Relaxed crystal structures

Cu8Ge3 (C2/m), relaxed in r2SCAN:
{"group": "C2/m", "cell": {"a": 8.15, "b": 3.669, "c": 9.516, "beta": 103.62}, "sites": [["Cu", "4i", 0.1742, 0, 0.2702], ["Cu", "4i", 0.2762, 0, 0.9112], ["Cu", "4i", 0.365, 0, 0.5466], ["Cu", "4i", 0.4511, 0, 0.1804], ["Ge", "2a", 0, 0, 0], ["Ge", "4i", 0.103, 0, 0.6457]]}

Cu13Ge2 (C2/m), relaxed in r2SCAN:
{"group": "C2/m", "cell": {"a": 18.123, "b": 3.674, "c": 5.67, "beta": 108.76}, "sites": [["Cu", "2a", 0, 0, 0], ["Cu", "4i", 0.2014, 0, 0.0041], ["Cu", "4i", 0.4004, 0, 0.0033], ["Ge", "4i", 0.1334, 0, 0.3321], ["Cu", "4i", 0.3348, 0, 0.3283], ["Cu", "4i", 0.5305, 0, 0.3308], ["Cu", "4i", 0.7348, 0, 0.3328], ["Cu", "4i", 0.9328, 0, 0.335]]}
